Relaxed crystal structures

La5Si3 (I4/mcm), relaxed in r2SCAN:
{"group": "I4/mcm", "cell": {"a": 8.035, "c": 14.037}, "sites": [["La", "4c", 0, 0, 0], ["La", "16l", 0.1789, 0.6789, 0.1471], ["Si", "4a", 0, 0, 0.25], ["Si", "8h", 0.3887, 0.8887, 0]]}
